Relaxed crystal structures

PbBiTe2 (R-3m), relaxed in r2SCAN+rVV10:
{"group": "R-3m", "cell": {"a": 4.766, "c": 20.283}, "sites": [["Bi", "3a", 0, 0, 0], ["Pb", "3b", 0, 0, 0.5], ["Te", "6c", 0, 0, 0.252]]}

TlBiTe2 (R-3m), no spin, relaxed in r2SCAN+rVV10:
{"group": "R-3m", "cell": {"a": 4.522, "c": 23.505}, "sites": [["Bi", "3a", 0, 0, 0], ["Tl", "3b", 0, 0, 0.5], ["Te", "6c", 0, 0, 0.258]]}

PbScTe2 (R-3m), relaxed in r2SCAN+rVV10:
{"group": "R-3m", "cell": {"a": 4.043, "c": 25.864}, "sites": [["Sc", "3a", 0, 0, 0], ["Pb", "3b", 0, 0, 0.5], ["Te", "6c", 0, 0, 0.2664]]}

TlRhTe2 (P63/mmc), no spin, relaxed in r2SCAN+rVV10:
{"group": "P6_3/mmc", "cell": {"a": 4.022, "c": 15.035}, "sites": [["Rh", "2a", 0, 0, 0], ["Tl", "2d", "1/3", "2/3", 0.75], ["Te", "4f", "1/3", "2/3", 0.0888]]}

MgScTe2 (R-3m), relaxed in r2SCAN:
{"group": "R-3m", "cell": {"a": 4.098, "c": 21.474}, "sites": [["Sc", "3a", 0, 0, 0], ["Mg", "3b", 0, 0, 0.5], ["Te", "6c", 0, 0, 0.2496]]}

LiCrTe2 (R-3m), relaxed in r2SCAN+rVV10:
{"group": "R-3m", "cell": {"a": 4.001, "c": 20.229}, "sites": [["Cr", "3a", 0, 0, 0], ["Li", "3b", 0, 0, 0.5], ["Te", "6c", 0, 0, 0.2587]]}

AgCrTe2 (R-3m), relaxed in r2SCAN+rVV10:
{"group": "R-3m", "cell": {"a": 3.99, "c": 20.707}, "sites": [["Cr", "3a", 0, 0, 0], ["Ag", "3b", 0, 0, 0.5], ["Te", "6c", 0, 0, 0.2587]]}

TlCrTe2 (R-3m), relaxed in r2SCAN+rVV10:
{"group": "R-3m", "cell": {"a": 4.099, "c": 23.171}, "sites": [["Cr", "3a", 0, 0, 0], ["Tl", "3b", 0, 0, 0.5], ["Te", "6c", 0, 0, 0.2706]]}

MnSnTe2 (R-3m), relaxed in r2SCAN+rVV10:
{"group": "R-3m", "cell": {"a": 4.278, "c": 21.271}, "sites": [["Mn", "3a", 0, 0, 0], ["Sn", "3b", 0, 0, 0.5], ["Te", "6c", 0, 0, 0.2588]]}

CdSnTe2 (R-3m), relaxed in r2SCAN:
{"group": "R-3m", "cell": {"a": 4.422, "c": 21.387}, "sites": [["Cd", "3a", 0, 0, 0], ["Sn", "3b", 0, 0, 0.5], ["Te", "6c", 0, 0, 0.2542]]}

MnGeTe2 (R-3m), relaxed in r2SCAN:
{"group": "R-3m", "cell": {"a": 4.186, "c": 20.486}, "sites": [["Mn", "3a", 0, 0, 0], ["Ge", "3b", 0, 0, 0.5], ["Te", "6c", 0, 0, 0.2529]]}

LiRhTe2 (R-3m), relaxed in r2SCAN:
{"group": "R-3m", "cell": {"a": 3.999, "c": 19.981}, "sites": [["Rh", "3a", 0, 0, 0], ["Li", "3b", 0, 0, 0.5], ["Te", "6c", 0, 0, 0.2646]]}

CrSnTe2 (R-3m), relaxed in r2SCAN+rVV10:
{"group": "R-3m", "cell": {"a": 4.222, "c": 21.029}, "sites": [["Cr", "3a", 0, 0, 0], ["Sn", "3b", 0, 0, 0.5], ["Te", "6c", 0, 0, 0.2607]]}
